Relaxed structures from a DFT study of Ir on Al's site in AlN (P63mc)

They can include metastable forms and reference structures, such as a clean host or a free molecule. Learned potentials proposed many of the starting structures, and made any amorphous part.

A periodic cell (Al149IrN150, charge +2), relaxed in DD-r2SCAN (23.6% exact exchange):
300
Lattice="15.468 0 0 -7.734 13.3956 0 0 0 14.8518" pbc="T T T"
Al 0.018 1.797 0.001
Al 3.093 1.788 -0.001
Al 6.168 1.797 0.001
Al 9.213 1.841 0.035
Al 12.441 1.841 0.035
Al -1.54 4.477 0.001
Al 1.548 4.464 -0.001
Al 4.638 4.464 -0.001
Al 7.726 4.477 0.001
Al 10.827 4.478 0.004
Al -3.097 7.146 -0.001
Al -0.007 7.132 0.001
Al 3.093 7.123 0.001
Al 6.193 7.132 0.001
Al 9.283 7.146 -0.001
Al 1.532 9.738 0.035
Al 4.654 9.738 0.035
Al -4.641 9.821 -0.001
Al -1.559 9.817 0.004
Al 7.744 9.817 0.004
Al -6.174 12.503 0.001
Al -3.108 12.503 0.001
Al -0.082 12.534 0.035
Al 6.268 12.534 0.035
N 3.093 12.503 1.798
N -0.002 1.785 1.889
N 3.093 1.786 1.888
N 6.188 1.785 1.889
N 9.275 1.789 1.896
N 12.379 1.789 1.896
N -1.548 4.465 1.889
N 1.546 4.465 1.888
N 4.64 4.465 1.888
N 7.734 4.465 1.889
N 10.827 4.463 1.892
N -3.094 7.144 1.889
N -0.001 7.145 1.889
N 3.093 7.146 1.889
N 6.186 7.145 1.889
N 9.28 7.144 1.889
N -4.641 9.824 1.889
N -1.546 9.825 1.892
N 1.546 9.818 1.896
N 4.639 9.818 1.896
N 7.732 9.825 1.892
N -6.188 12.502 1.889
N -3.094 12.502 1.889
N -0.006 12.506 1.896
N 6.191 12.506 1.896
Al 1.55 0.894 2.478
Al 4.636 0.894 2.478
Al 7.722 0.9 2.497
Al 10.827 0.926 2.474
Al 13.932 0.9 2.497
Al 0.002 3.575 2.478
Al 3.093 3.572 2.476
Al 6.184 3.575 2.478
Al 9.278 3.588 2.49
Al 12.376 3.588 2.49
Al 1.545 6.248 2.478
Al 4.641 6.248 2.478
Al -1.549 6.252 2.479
Al 7.735 6.252 2.479
Al 10.827 6.256 2.478
Al -3.098 8.928 2.478
Al -0.013 8.921 2.49
Al 3.093 8.918 2.497
Al 6.199 8.921 2.49
Al 9.284 8.928 2.478
Al -4.641 11.608 2.479
Al -1.562 11.604 2.49
Al 1.517 11.593 2.474
Al 4.668 11.593 2.474
Al 7.748 11.604 2.49
N 1.545 0.893 4.366
N 4.641 0.893 4.366
N 7.735 0.892 4.376
N 10.827 0.879 4.351
N 13.919 0.892 4.376
N -0.001 3.572 4.366
N 3.093 3.572 4.365
N 6.187 3.572 4.366
N 9.282 3.569 4.372
N 12.372 3.569 4.372
N -1.547 6.251 4.366
N 1.546 6.252 4.366
N 4.639 6.252 4.366
N 7.733 6.251 4.366
N 10.827 6.251 4.366
N -3.094 8.931 4.366
N 0.002 8.933 4.372
N 3.093 8.932 4.376
N 6.184 8.933 4.372
N 9.279 8.931 4.366
N -4.641 11.61 4.366
N -1.544 11.61 4.372
N 1.558 11.617 4.351
N 4.628 11.617 4.351
N 7.73 11.61 4.372
Al 0.004 1.789 4.956
Al 3.093 1.787 4.952
Al 6.181 1.789 4.956
Al 9.28 1.786 4.959
Al 12.374 1.786 4.959
Al -1.545 4.466 4.955
Al 1.547 4.465 4.952
Al 4.639 4.465 4.952
Al 7.731 4.466 4.955
Al 10.827 4.469 4.957
Al -3.095 7.145 4.952
Al 0 7.142 4.955
Al 3.093 7.139 4.956
Al 6.186 7.142 4.955
Al 9.28 7.145 4.952
Al -4.641 9.823 4.952
Al -1.551 9.822 4.957
Al 1.546 9.823 4.959
Al 4.64 9.823 4.959
Al 7.737 9.822 4.957
Al -6.186 12.504 4.955
Al -3.097 12.504 4.955
Al -0.001 12.503 4.959
Al 3.093 12.503 4.973
Al 6.187 12.503 4.959
N -0.001 1.786 6.844
N 3.093 1.786 6.841
N 6.187 1.786 6.844
N -1.547 4.465 6.843
N 1.546 4.465 6.841
N 4.64 4.465 6.841
N 7.733 4.465 6.843
N 10.827 4.466 6.844
N -3.094 7.144 6.841
N 0 7.145 6.843
N 3.093 7.145 6.844
N 6.186 7.145 6.843
N 9.28 7.144 6.841
N -4.641 9.824 6.841
N -1.548 9.823 6.844
N 7.734 9.823 6.844
N -6.188 12.503 6.843
N -3.094 12.503 6.843
N 9.286 1.783 6.85
N 12.368 1.783 6.85
N 1.546 9.83 6.85
N 4.639 9.83 6.85
N 0.005 12.5 6.85
N 3.093 12.503 6.862
N 6.181 12.5 6.85
Al 1.548 0.894 7.426
Al 4.638 0.894 7.426
Al 7.73 0.895 7.424
Al 10.827 0.895 7.443
Al 13.924 0.895 7.424
Al 0.001 3.574 7.426
Al 3.093 3.572 7.425
Al 6.185 3.574 7.426
Al 9.28 3.577 7.425
Al 12.374 3.577 7.425
Al 1.546 6.249 7.426
Al 4.64 6.249 7.426
Al -1.548 6.252 7.425
Al 7.734 6.252 7.425
Al 10.827 6.254 7.426
Al -3.097 8.929 7.426
Al -0.005 8.928 7.425
Al 3.093 8.926 7.424
Al 6.191 8.928 7.425
Al 9.282 8.929 7.426
Al -4.641 11.608 7.425
Al -1.552 11.607 7.425
Al 1.545 11.609 7.443
Al 4.641 11.609 7.443
Al 7.738 11.607 7.425
N 1.547 0.893 9.317
N 4.639 0.893 9.317
N 7.73 0.895 9.317
N 13.924 0.895 9.317
N 0 3.573 9.317
N 3.093 3.572 9.316
N 6.186 3.573 9.317
N 9.28 3.575 9.316
N 12.374 3.575 9.316
N -1.549 6.252 9.316
N 1.546 6.251 9.317
N 4.64 6.251 9.317
N 7.734 6.252 9.316
N 10.827 6.252 9.317
N -3.095 8.93 9.317
N -0.003 8.929 9.316
N 3.093 8.927 9.317
N 6.189 8.929 9.316
N 9.281 8.93 9.317
N -4.641 11.608 9.316
N -1.55 11.608 9.316
N 7.736 11.608 9.316
N 10.827 0.889 9.353
N 1.55 11.612 9.353
N 4.636 11.612 9.353
Al 0.007 1.791 9.897
Al 3.093 1.788 9.898
Al 6.179 1.791 9.897
Al 9.265 1.799 9.889
Al 12.389 1.799 9.889
Al -1.544 4.469 9.896
Al 1.548 4.464 9.898
Al 4.638 4.464 9.898
Al 7.73 4.469 9.896
Al 10.827 4.471 9.896
Al -3.095 7.145 9.898
Al -0.002 7.139 9.896
Al 3.093 7.136 9.897
Al 6.188 7.139 9.896
Al 9.281 7.145 9.898
Al -4.641 9.823 9.898
Al -1.552 9.821 9.896
Al 1.543 9.804 9.889
Al 4.643 9.804 9.889
Al 7.738 9.821 9.896
Al -6.183 12.504 9.896
Al -3.099 12.504 9.896
Al -0.019 12.51 9.889
Al 3.093 12.503 9.904
Al 6.205 12.51 9.889
N 0.002 1.788 11.793
N 3.093 1.787 11.791
N 6.184 1.788 11.793
N 9.267 1.795 11.788
N 12.386 1.795 11.788
N -1.545 4.467 11.79
N 1.547 4.465 11.791
N 4.639 4.465 11.791
N 7.73 4.467 11.79
N 10.827 4.465 11.791
N -3.094 7.144 11.79
N -0.001 7.141 11.79
N 3.093 7.141 11.793
N 6.187 7.141 11.79
N 9.28 7.144 11.79
N -4.641 9.824 11.79
N -1.547 9.824 11.791
N 1.545 9.808 11.788
N 4.641 9.808 11.788
N 7.733 9.824 11.791
N -6.185 12.504 11.79
N -3.097 12.504 11.79
N -0.015 12.509 11.788
N 6.201 12.509 11.788
N 3.093 12.503 11.907
Al 10.827 0.951 12.292
Al 1.496 11.581 12.292
Al 4.69 11.581 12.292
Al 1.551 0.894 12.371
Al 4.635 0.894 12.371
Al 7.72 0.901 12.368
Al 13.934 0.901 12.368
Al 0.003 3.576 12.371
Al 3.093 3.572 12.373
Al 6.183 3.576 12.371
Al 9.274 3.59 12.366
Al 12.379 3.59 12.366
Al 1.544 6.247 12.371
Al 4.641 6.247 12.371
Al -1.549 6.253 12.37
Al 7.735 6.253 12.37
Al 10.827 6.256 12.372
Al -3.098 8.928 12.372
Al -0.013 8.917 12.366
Al 3.093 8.915 12.368
Al 6.199 8.917 12.366
Al 9.284 8.928 12.372
Al -4.641 11.607 12.37
Al -1.565 11.606 12.366
Al 7.751 11.606 12.366
N 10.827 0.968 14.241
N 1.481 11.572 14.241
N 4.705 11.572 14.241
N 1.546 0.89 14.265
N 4.64 0.89 14.265
N 7.735 0.892 14.268
N 13.919 0.892 14.268
N -0.003 3.574 14.265
N 3.093 3.572 14.265
N 6.189 3.574 14.265
N 9.281 3.579 14.262
N 12.373 3.579 14.262
N -1.551 6.253 14.263
N 1.544 6.253 14.265
N 4.642 6.253 14.265
N 7.737 6.253 14.263
N 10.827 6.252 14.265
N -3.095 8.93 14.265
N -0.007 8.928 14.262
N 3.093 8.932 14.268
N 6.193 8.928 14.262
N 9.281 8.93 14.265
N -4.641 11.606 14.263
N -1.553 11.605 14.262
N 7.739 11.605 14.262
Ir 3.093 12.503 14.628

A periodic cell (Al149IrN150, charge +1, net moment 1 μB), relaxed in DD-r2SCAN (23.6% exact exchange):
300
Lattice="15.468 0 0 -7.734 13.3956 0 0 0 14.8518" pbc="T T T"
Al -3.089 7.141 0.028
N 0.001 1.778 1.886
N 3.094 1.784 1.89
N 6.186 1.786 1.89
N 9.279 1.786 1.889
N 12.372 1.787 1.892
N -1.54 4.442 1.881
N 1.549 4.463 1.891
N 4.642 4.466 1.89
N 7.734 4.469 1.891
N 10.826 4.459 1.89
N 0.023 7.149 1.881
N 3.101 7.147 1.886
N 6.183 7.149 1.886
N 9.263 7.157 1.878
N -4.66 9.832 1.878
N -1.543 9.828 1.89
N 1.545 9.825 1.892
N 4.635 9.827 1.889
N 7.724 9.829 1.887
N -6.193 12.503 1.886
N -3.097 12.501 1.891
N -0.001 12.504 1.889
N 3.09 12.504 1.89
N 6.181 12.505 1.889
N -3.081 7.137 2.028
Al -1.474 6.209 2.436
Al 10.772 6.235 2.437
Al -3.107 8.986 2.437
Al 1.548 0.891 2.471
Al 4.64 0.894 2.473
Al 7.732 0.894 2.472
Al 10.825 0.892 2.473
Al 13.92 0.892 2.472
Al 0.014 3.554 2.472
Al 3.099 3.569 2.474
Al 6.186 3.572 2.473
Al 9.272 3.565 2.471
Al 12.376 3.567 2.472
Al 1.569 6.248 2.472
Al 4.643 6.251 2.471
Al 7.719 6.254 2.471
Al 0.005 8.931 2.472
Al 3.094 8.931 2.472
Al 6.179 8.934 2.472
Al 9.263 8.941 2.47
Al -4.651 11.621 2.471
Al -1.546 11.62 2.471
Al 1.546 11.612 2.473
Al 4.636 11.612 2.473
Al 7.727 11.615 2.472
N -1.36 6.143 4.338
N 10.697 6.236 4.342
N -3.145 9.05 4.342
N 1.552 0.889 4.363
N 4.642 0.892 4.365
N 7.732 0.894 4.364
N 10.824 0.897 4.365
N 13.919 0.896 4.366
N 0.025 3.542 4.363
N 3.102 3.567 4.365
N 6.189 3.571 4.365
N 9.274 3.572 4.363
N 12.377 3.583 4.369
N 1.586 6.244 4.363
N 4.646 6.249 4.363
N 7.714 6.254 4.364
N -0.008 8.922 4.369
N 3.09 8.93 4.366
N 6.177 8.933 4.365
N 9.257 8.944 4.364
N -4.653 11.624 4.364
N -1.55 11.615 4.363
N 1.542 11.61 4.365
N 4.634 11.613 4.365
N 7.726 11.617 4.365
Ir -3.035 7.11 4.721
Al 0.009 1.766 4.954
Al 3.096 1.784 4.95
Al 6.186 1.787 4.95
Al 9.275 1.782 4.952
Al 12.371 1.78 4.951
Al -1.509 4.387 4.98
Al 10.814 4.428 4.969
Al 1.562 4.456 4.952
Al 4.644 4.464 4.95
Al 7.726 4.468 4.952
Al 3.115 7.146 4.954
Al 6.174 7.149 4.953
Al 0.087 7.15 4.98
Al 9.212 7.181 4.976
Al 1.551 9.829 4.951
Al 4.633 9.829 4.951
Al 7.709 9.838 4.952
Al -4.707 9.865 4.976
Al -1.522 9.853 4.969
Al -6.198 12.511 4.953
Al -3.1 12.507 4.952
Al 0.001 12.509 4.952
Al 3.09 12.505 4.95
Al 6.179 12.506 4.951
N 0.002 1.781 6.844
N 3.094 1.784 6.841
N 6.187 1.786 6.841
N 9.279 1.788 6.841
N 12.373 1.788 6.841
N 1.55 4.463 6.843
N 4.642 4.466 6.841
N 7.735 4.468 6.842
N 10.829 4.463 6.842
N -3.075 7.133 6.771
N 3.099 7.145 6.844
N 6.186 7.147 6.844
N 9.272 7.153 6.849
N -4.653 9.826 6.849
N -1.545 9.823 6.842
N 1.544 9.823 6.841
N 4.636 9.826 6.841
N 7.728 9.827 6.843
N -6.19 12.502 6.844
N -3.096 12.499 6.842
N -0.003 12.502 6.841
N 3.09 12.504 6.84
N 6.183 12.504 6.841
N -1.538 4.45 6.851
N 0.017 7.144 6.851
Al 1.549 0.891 7.431
Al 4.641 0.893 7.427
Al 7.732 0.894 7.428
Al 10.825 0.893 7.428
Al 13.92 0.892 7.429
Al 0.014 3.561 7.439
Al 3.099 3.569 7.427
Al 6.187 3.571 7.427
Al 9.275 3.57 7.433
Al 12.375 3.567 7.438
Al -1.519 6.235 7.415
Al 1.563 6.245 7.439
Al 4.643 6.25 7.431
Al 10.814 6.248 7.406
Al 7.725 6.25 7.436
Al -3.098 8.943 7.406
Al 0.005 8.932 7.438
Al 3.094 8.932 7.429
Al 6.181 8.933 7.429
Al 9.268 8.937 7.443
Al -4.644 11.617 7.436
Al -1.548 11.615 7.433
Al 1.546 11.611 7.428
Al 4.637 11.611 7.427
Al 7.728 11.613 7.429
N 1.548 0.892 9.319
N 4.641 0.891 9.317
N 7.734 0.893 9.318
N 10.827 0.894 9.317
N 13.92 0.894 9.318
N 0.002 3.572 9.324
N 3.096 3.571 9.317
N 6.189 3.572 9.317
N 9.283 3.576 9.32
N 12.374 3.574 9.323
N 1.548 6.25 9.324
N -1.552 6.254 9.303
N 4.642 6.251 9.319
N 7.736 6.252 9.322
N 10.838 6.258 9.297
N -3.095 8.917 9.297
N -0.002 8.929 9.323
N 3.091 8.931 9.318
N 6.185 8.931 9.318
N 9.279 8.931 9.326
N -4.64 11.607 9.322
N -1.549 11.605 9.32
N 1.545 11.609 9.317
N 4.638 11.611 9.317
N 7.732 11.611 9.318
Al 0 1.783 9.905
Al 3.095 1.785 9.903
Al 6.187 1.786 9.902
Al 9.281 1.786 9.903
Al 12.373 1.784 9.904
Al -1.545 4.465 9.905
Al 1.552 4.462 9.906
Al 4.642 4.464 9.903
Al 7.733 4.464 9.904
Al 10.829 4.47 9.903
Al -3.091 7.143 9.912
Al 0 7.143 9.905
Al 3.096 7.146 9.905
Al 6.186 7.146 9.904
Al 9.284 7.144 9.903
Al -4.639 9.821 9.903
Al -1.55 9.82 9.903
Al 1.548 9.825 9.904
Al 4.638 9.825 9.902
Al 7.728 9.826 9.905
Al -6.189 12.502 9.904
Al -3.094 12.504 9.904
Al 0 12.502 9.903
Al 3.092 12.503 9.902
Al 6.184 12.503 9.902
N -0.001 1.785 11.793
N 3.094 1.785 11.792
N 6.187 1.786 11.792
N 9.281 1.787 11.793
N 12.373 1.787 11.793
N -1.546 4.47 11.798
N 1.549 4.464 11.794
N 4.641 4.465 11.792
N 7.734 4.465 11.793
N 10.828 4.473 11.797
N -3.092 7.143 11.803
N -0.004 7.141 11.798
N 3.094 7.145 11.793
N 6.188 7.146 11.793
N 9.287 7.141 11.797
N -4.635 9.819 11.797
N -1.554 9.819 11.797
N 1.545 9.824 11.793
N 4.638 9.825 11.792
N 7.732 9.824 11.793
N -6.188 12.501 11.793
N -3.094 12.503 11.793
N -0.002 12.502 11.793
N 3.091 12.504 11.792
N 6.185 12.503 11.792
Al 1.548 0.892 12.375
Al 4.641 0.894 12.376
Al 7.733 0.893 12.375
Al 10.826 0.893 12.377
Al 13.92 0.892 12.376
Al 0.004 3.57 12.374
Al 3.096 3.57 12.377
Al 6.187 3.571 12.376
Al 9.279 3.572 12.375
Al 12.374 3.571 12.374
Al 1.551 6.249 12.374
Al -1.547 6.251 12.391
Al 4.641 6.25 12.375
Al 7.732 6.25 12.373
Al 10.83 6.253 12.392
Al -3.094 8.927 12.392
Al 0.001 8.931 12.374
Al 3.093 8.931 12.376
Al 6.184 8.932 12.376
Al 9.277 8.932 12.371
Al -4.641 11.611 12.373
Al -1.548 11.611 12.375
Al 1.546 11.61 12.377
Al 4.638 11.61 12.376
Al 7.731 11.611 12.376
N 1.548 0.893 14.265
N 4.641 0.892 14.267
N 7.733 0.893 14.266
N 10.826 0.894 14.268
N 13.919 0.894 14.267
N 0.004 3.57 14.264
N 3.096 3.571 14.268
N 6.188 3.572 14.267
N 9.28 3.574 14.267
N 12.373 3.571 14.266
N 1.551 6.249 14.264
N -1.55 6.253 14.298
N 4.641 6.25 14.265
N 7.732 6.251 14.264
N 10.835 6.257 14.3
N -3.095 8.92 14.3
N 0 8.932 14.266
N 3.092 8.931 14.267
N 6.183 8.932 14.266
N 9.275 8.934 14.261
N -4.641 11.611 14.264
N -1.549 11.609 14.267
N 1.545 11.61 14.268
N 4.638 11.611 14.267
N 7.731 11.612 14.266
Al 0.001 1.781 14.847
Al 3.094 1.785 14.85
Al 6.186 1.786 14.85
Al 9.279 1.785 14.848
Al -1.543 4.449 14.843
Al 1.551 4.463 14.849
Al 4.641 4.465 14.85
Al 7.731 4.466 14.849
Al 10.826 4.455 14.848
Al 0.016 7.149 14.843
Al 3.098 7.145 14.847
Al 6.184 7.146 14.847
Al 9.267 7.153 14.842
Al -4.655 9.831 14.842
Al -1.539 9.83 14.848
Al 4.638 9.826 14.85
Al 7.726 9.828 14.847
Al -6.191 12.504 14.847
Al -3.096 12.504 14.849
Al 0 12.505 14.848
Al 6.184 12.503 14.85
Al 12.373 1.782 14.85
Al 1.549 9.826 14.85
Al 3.092 12.503 14.85

A periodic cell (Al149IrN150, net moment 2 μB), relaxed in DD-r2SCAN (23.6% exact exchange):
300
Lattice="15.468 0 0 -7.734 13.3956 0 0 0 14.8518" pbc="T T T"
Al 0.007 1.791 0
Al 3.092 1.789 0.001
Al 6.178 1.791 0
Al 9.248 1.827 0.012
Al 12.404 1.827 0.012
Al -1.539 4.477 0.004
Al 1.548 4.464 0.001
Al 4.636 4.464 0.001
Al 7.723 4.477 0.004
Al -3.095 7.145 -0.001
Al -0.007 7.131 0.004
Al 3.092 7.135 0
Al 6.191 7.131 0.004
Al 9.279 7.145 -0.001
Al -4.642 9.824 -0.001
Al 1.526 9.776 0.013
Al 4.659 9.776 0.012
Al -6.174 12.505 0.004
Al -3.11 12.505 0.004
Al -0.052 12.51 0.013
Al 6.237 12.51 0.012
N 0.001 1.788 1.893
N 3.092 1.788 1.892
N 6.183 1.788 1.893
N 9.27 1.795 1.897
N 12.383 1.795 1.897
N -1.544 4.468 1.896
N 1.547 4.465 1.892
N 4.638 4.465 1.892
N 7.729 4.468 1.896
N 10.826 4.466 1.892
N -3.094 7.144 1.892
N -0.002 7.14 1.896
N 3.092 7.142 1.893
N 6.186 7.14 1.896
N 9.279 7.144 1.892
N -4.642 9.824 1.892
N -1.549 9.823 1.892
N 1.543 9.811 1.897
N 4.642 9.811 1.897
N 7.733 9.823 1.892
N -6.184 12.505 1.896
N -3.099 12.505 1.896
N -0.014 12.507 1.897
N 3.092 12.503 1.877
N 6.198 12.507 1.897
Al 1.547 0.894 2.477
Al 4.637 0.894 2.477
Al 7.729 0.895 2.481
Al 10.826 0.907 2.453
Al 13.923 0.895 2.481
Al 0 3.573 2.477
Al 3.092 3.572 2.477
Al 6.184 3.573 2.477
Al 9.277 3.579 2.48
Al 12.375 3.579 2.48
Al 1.546 6.25 2.477
Al 4.639 6.25 2.477
Al -1.549 6.252 2.48
Al 7.733 6.252 2.479
Al 10.826 6.252 2.474
Al -3.096 8.93 2.474
Al -0.006 8.926 2.48
Al 3.092 8.927 2.481
Al 6.191 8.926 2.48
Al 9.28 8.93 2.474
Al -4.642 11.609 2.479
Al -1.555 11.608 2.48
Al 1.533 11.603 2.453
Al 4.651 11.603 2.453
Al 7.739 11.608 2.48
N 1.546 0.894 4.368
N 4.639 0.894 4.368
N 7.732 0.893 4.372
N 10.826 0.888 4.352
N 13.92 0.893 4.372
N -0.001 3.572 4.368
N 3.092 3.572 4.367
N 6.185 3.572 4.368
N 9.28 3.573 4.37
N 12.373 3.573 4.37
N -1.549 6.252 4.37
N 1.546 6.251 4.368
N 4.639 6.251 4.368
N 7.733 6.252 4.37
N 10.826 6.252 4.366
N -3.096 8.93 4.366
N -0.002 8.931 4.37
N 3.092 8.93 4.372
N 6.186 8.931 4.37
N 9.28 8.93 4.366
N -4.642 11.609 4.37
N -1.548 11.609 4.37
N 1.549 11.612 4.352
N 4.635 11.612 4.352
N 7.733 11.609 4.37
Al 9.282 1.784 4.949
Al 12.37 1.784 4.949
Al 1.546 9.827 4.949
Al 4.639 9.827 4.949
Al 0.002 12.501 4.949
Al 3.092 12.503 4.949
Al 6.183 12.501 4.949
Al 0 1.787 4.952
Al 3.092 1.787 4.951
Al 6.185 1.787 4.952
Al -1.547 4.465 4.952
Al 1.546 4.465 4.951
Al 4.639 4.465 4.951
Al 7.732 4.465 4.952
Al 10.826 4.467 4.951
Al -3.096 7.145 4.951
Al -0.001 7.144 4.952
Al 3.092 7.143 4.952
Al 6.186 7.144 4.952
Al 9.28 7.145 4.951
Al -4.642 9.823 4.951
Al -1.55 9.823 4.951
Al 7.734 9.823 4.951
Al -6.188 12.503 4.952
Al -3.095 12.503 4.952
N -0.001 1.786 6.841
N 3.092 1.787 6.842
N 6.185 1.786 6.841
N 9.284 1.784 6.844
N 12.368 1.784 6.844
N -1.548 4.465 6.841
N 1.546 4.465 6.842
N 4.639 4.465 6.842
N 7.732 4.465 6.841
N 10.826 4.467 6.841
N -3.096 7.145 6.842
N -0.001 7.144 6.841
N 3.092 7.144 6.841
N 6.185 7.144 6.841
N 9.28 7.145 6.842
N -4.642 9.823 6.842
N -1.55 9.823 6.841
N 1.545 9.829 6.844
N 4.639 9.829 6.844
N 7.734 9.823 6.841
N -6.189 12.503 6.841
N -3.095 12.503 6.841
N 0.003 12.5 6.844
N 3.092 12.503 6.844
N 6.181 12.5 6.844
Al 1.546 0.894 7.425
Al 4.639 0.894 7.425
Al 7.732 0.894 7.421
Al 10.826 0.889 7.437
Al 13.92 0.894 7.421
Al -0.001 3.572 7.425
Al 3.092 3.572 7.426
Al 6.185 3.572 7.425
Al 9.28 3.573 7.423
Al 12.372 3.573 7.423
Al -1.549 6.252 7.424
Al 1.546 6.251 7.425
Al 4.639 6.251 7.425
Al 7.733 6.252 7.424
Al 10.826 6.252 7.427
Al -3.096 8.93 7.427
Al -0.003 8.931 7.423
Al 3.092 8.93 7.421
Al 6.187 8.931 7.423
Al 9.28 8.93 7.427
Al -4.642 11.609 7.424
Al -1.549 11.609 7.423
Al 1.549 11.612 7.437
Al 4.635 11.612 7.437
Al 7.733 11.609 7.423
N 1.546 0.893 9.315
N 4.638 0.893 9.315
N 7.73 0.895 9.31
N 10.826 0.884 9.341
N 13.923 0.895 9.31
N -0.001 3.573 9.315
N 3.092 3.572 9.316
N 6.185 3.573 9.315
N 9.28 3.574 9.312
N 12.372 3.574 9.312
N -1.549 6.252 9.314
N 1.545 6.251 9.315
N 4.639 6.251 9.315
N 7.734 6.252 9.314
N 10.826 6.252 9.317
N -3.095 8.931 9.317
N -0.003 8.93 9.312
N 3.092 8.927 9.31
N 6.188 8.93 9.312
N 9.28 8.931 9.317
N -4.642 11.609 9.314
N -1.55 11.608 9.312
N 1.554 11.614 9.341
N 4.631 11.614 9.341
N 7.734 11.608 9.312
Al 0.001 1.788 9.9
Al 3.092 1.787 9.9
Al 6.183 1.788 9.9
Al 9.271 1.792 9.896
Al 12.381 1.792 9.896
Al -1.547 4.467 9.898
Al 1.546 4.465 9.9
Al 4.639 4.465 9.9
Al 7.732 4.467 9.898
Al 10.826 4.466 9.901
Al -3.095 7.145 9.901
Al -0.002 7.143 9.898
Al 3.092 7.142 9.9
Al 6.186 7.143 9.898
Al 9.279 7.145 9.901
Al -4.642 9.824 9.901
Al -1.548 9.823 9.901
Al 1.545 9.814 9.896
Al 4.639 9.814 9.896
Al 7.733 9.823 9.901
Al -6.187 12.503 9.898
Al -3.097 12.503 9.898
Al -0.01 12.507 9.896
Al 3.092 12.503 9.946
Al 6.195 12.507 9.896
N 0.003 1.789 11.79
N 3.092 1.788 11.791
N 6.182 1.789 11.79
N 9.265 1.797 11.779
N 12.388 1.797 11.779
N -1.544 4.468 11.787
N 1.547 4.465 11.791
N 4.638 4.465 11.791
N 7.728 4.468 11.787
N 10.826 4.465 11.793
N -3.095 7.144 11.792
N -0.002 7.139 11.787
N 3.092 7.14 11.79
N 6.186 7.139 11.787
N 9.279 7.144 11.792
N -4.642 9.824 11.792
N -1.548 9.824 11.793
N 1.543 9.805 11.779
N 4.641 9.805 11.779
N 7.732 9.824 11.793
N -6.184 12.505 11.787
N -3.1 12.505 11.787
N -0.018 12.51 11.779
N 6.203 12.51 11.779
N 3.092 12.503 11.922
Al 1.548 0.894 12.375
Al 4.637 0.894 12.375
Al 7.728 0.896 12.375
Al 13.925 0.896 12.375
Al 10.826 0.957 12.371
Al 0 3.574 12.375
Al 3.092 3.572 12.375
Al 6.184 3.574 12.375
Al 9.272 3.582 12.379
Al 12.38 3.582 12.379
Al 1.545 6.249 12.375
Al 4.64 6.249 12.375
Al -1.548 6.251 12.376
Al 7.732 6.251 12.376
Al 10.826 6.252 12.378
Al -3.096 8.93 12.378
Al -0.006 8.92 12.379
Al 3.092 8.925 12.375
Al 6.19 8.92 12.379
Al 9.28 8.93 12.378
Al -4.642 11.61 12.376
Al -1.56 11.611 12.379
Al 1.49 11.578 12.371
Al 4.694 11.578 12.371
Al 7.744 11.611 12.379
N 10.826 1.124 14.231
N 1.345 11.494 14.231
N 4.839 11.494 14.231
N 1.55 0.895 14.268
N 4.635 0.895 14.268
N 7.724 0.898 14.267
N 13.928 0.898 14.267
N 0.002 3.575 14.268
N 3.092 3.572 14.267
N 6.182 3.575 14.268
N 9.261 3.605 14.268
N 12.392 3.605 14.268
N 1.545 6.247 14.268
N 4.64 6.247 14.268
N -1.549 6.252 14.266
N 7.734 6.252 14.266
N 10.826 6.255 14.268
N -3.098 8.929 14.268
N -0.02 8.898 14.268
N 3.092 8.921 14.267
N 6.204 8.898 14.268
N 9.283 8.929 14.268
N -4.642 11.609 14.266
N -1.585 11.61 14.268
N 7.77 11.61 14.268
Ir 3.092 12.503 14.675
Al 10.826 4.469 14.85
Al -1.551 9.822 14.85
Al 7.735 9.822 14.85
